Relaxed surfaces of LaSr3O4 (Pm-3m)

Miller indices refer to the conventional cell with roughly a = 5.2 Å. A slab's termination, or an adsorbate's site, needn't be the most stable one. Unless it was free, the lattice is the bulk crystal's, which may come from another functional.

A (100) slab (6 La, 24 O and 18 Sr atoms), relaxed in r2SCAN with the first 16 atoms held:
48
Lattice="7.2749 0 0 0 7.2749 0 0 0 28.5003" pbc="T T F"
O 0 0 12.964
O 3.637 0 12.964
Sr 1.819 1.819 12.964
Sr 5.456 1.819 12.964
O 0 3.637 12.964
O 3.637 3.637 12.964
Sr 1.819 5.456 12.964
Sr 5.456 5.456 12.964
La 0 0 15.536
Sr 3.637 0 15.536
O 1.819 1.819 15.536
O 5.456 1.819 15.536
Sr 0 3.637 15.536
La 3.637 3.637 15.536
O 1.819 5.456 15.536
O 5.456 5.456 15.536
Sr 1.819 1.819 7.668
Sr 5.456 1.819 7.668
Sr 1.819 5.456 7.668
Sr 5.456 5.456 7.668
O 3.638 0 7.905
O 0 3.637 7.905
O 0 0 8.056
O 3.638 3.638 8.056
Sr 3.637 0 10.348
O 1.819 1.819 10.338
O 5.456 1.819 10.338
Sr 0 3.638 10.348
O 1.819 5.456 10.339
O 5.456 5.456 10.339
La 0 0 10.359
La 3.638 3.637 10.359
O 0.019 0.034 17.831
O 3.657 3.604 17.831
Sr 1.791 1.801 18.222
Sr 5.429 1.837 18.222
Sr 1.842 5.4 18.173
Sr 5.479 5.512 18.173
O 7.245 3.67 18.262
O 3.608 7.242 18.262
O 2.305 4.822 20.607
O 5.942 6.09 20.607
O 1.708 1.618 20.767
O 5.346 2.019 20.767
Sr 7.205 4.021 20.829
Sr 3.568 6.891 20.829
La 6.995 0.55 21.538
La 3.357 3.087 21.538

A (310) slab (7 La, 28 O and 21 Sr atoms), relaxed in r2SCAN with the first 20 atoms held:
56
Lattice="5.1441 0 0 0 16.2671 0 0 0 27.027" pbc="T T F"
Sr 0 4.88 11.887
O 2.572 4.88 11.887
La 0 13.014 11.887
O 2.572 13.014 11.887
O 0 2.44 12.7
Sr 2.572 2.44 12.7
O 0 10.574 12.7
Sr 2.572 10.574 12.7
Sr 0 0 13.513
O 2.572 0 13.513
La 0 8.134 13.513
O 2.572 8.134 13.513
O 0 5.693 14.327
Sr 2.572 5.693 14.327
O 0 13.827 14.327
Sr 2.572 13.827 14.327
La 0 3.253 15.14
O 2.572 3.253 15.14
Sr 0 11.387 15.14
O 2.572 11.387 15.14
Sr 2.572 0.484 7.649
O 0 0.482 8.164
Sr 0 14.381 8.444
La 0 6.255 8.523
O 2.572 14.559 8.708
O 2.572 6.242 8.753
Sr 2.572 12.082 9.291
Sr 2.572 3.993 9.425
O 0 4.208 9.531
O 0 12.247 9.732
La 0 1.528 10.097
O 2.572 1.544 10.119
Sr 0 9.801 10.097
O 2.572 9.866 10.402
O 0 7.254 10.687
Sr 2.572 7.386 10.872
Sr 2.572 15.408 11.037
O 0 15.421 11.098
O 0 8.866 15.626
Sr 2.572 9.015 16.027
O 0 0.718 16.067
Sr 2.572 0.812 16.142
O 2.572 14.572 16.628
La 0 14.631 16.768
Sr 0 6.585 16.939
O 2.572 6.659 16.968
O 0 4.002 17.27
O 0 12.25 17.454
Sr 2.572 4.15 17.705
Sr 2.572 12.35 17.68
O 2.572 1.909 18.241
O 2.572 9.974 18.399
Sr 0 1.852 18.646
O 0 8.089 18.889
La 0 10.23 18.864
Sr 2.572 7.67 19.329

A (210) slab (5 La, 20 O and 15 Sr atoms), relaxed in r2SCAN with the first 12 atoms held:
40
Lattice="5.1441 0 0 0 11.5026 0 0 0 27.1426" pbc="T T F"
Sr 0 1.15 12.421
O 2.572 1.15 12.421
O 0 6.902 12.421
Sr 2.572 6.902 12.421
La 0 4.601 13.571
O 2.572 4.601 13.571
O 0 10.352 13.571
Sr 2.572 10.352 13.571
O 0 2.301 14.722
Sr 2.572 2.301 14.722
Sr 0 8.052 14.722
O 2.572 8.052 14.722
Sr 0 9.943 7.555
O 2.572 9.883 7.978
Sr 2.572 7.673 8.686
La 0 2.141 8.861
O 2.572 2.101 9.115
O 0 8.082 9.242
Sr 2.572 11.326 9.89
O 0 0.018 10.002
Sr 0 5.727 10.015
O 2.572 5.793 10.311
O 0 3.29 10.973
Sr 2.572 3.42 11.101
La 0 9.173 11.231
O 2.572 9.2 11.373
O 0 5.636 15.541
Sr 2.572 5.812 15.945
La 0 0.069 16.033
O 2.572 0.056 15.978
O 0 9.116 16.909
Sr 2.572 9.231 17.005
Sr 0 3.656 17.207
O 2.572 3.61 17.297
O 0 1.323 17.812
O 2.572 7.088 18.143
Sr 2.572 1.303 18.419
La 0 7.516 18.671
O 0 5.383 18.987
Sr 2.572 5.026 19.438

A (110) slab (3 La, 12 O and 9 Sr atoms), relaxed in r2SCAN:
24
Lattice="5.1441 0 0 0 7.2749 0 0 0 26.5523" pbc="T T F"
Sr 2.572 5.552 7.861
O 0 5.355 8.181
Sr 0 0.042 9.538
La 0 3.728 9.607
O 2.572 3.819 9.699
O 2.572 7.097 9.725
Sr 2.572 1.801 11.335
O 0 1.755 11.467
O 0 5.431 11.485
Sr 2.572 5.458 11.514
La 0 0.021 13.276
O 2.572 0.057 13.276
Sr 0 3.589 13.276
O 2.572 3.557 13.276
Sr 2.572 5.458 15.039
O 0 1.755 15.085
O 0 5.431 15.067
Sr 2.572 1.801 15.217
O 2.572 7.097 16.827
La 0 3.728 16.945
O 2.572 3.819 16.853
Sr 0 0.042 17.014
O 0 5.355 18.371
Sr 2.572 5.552 18.692
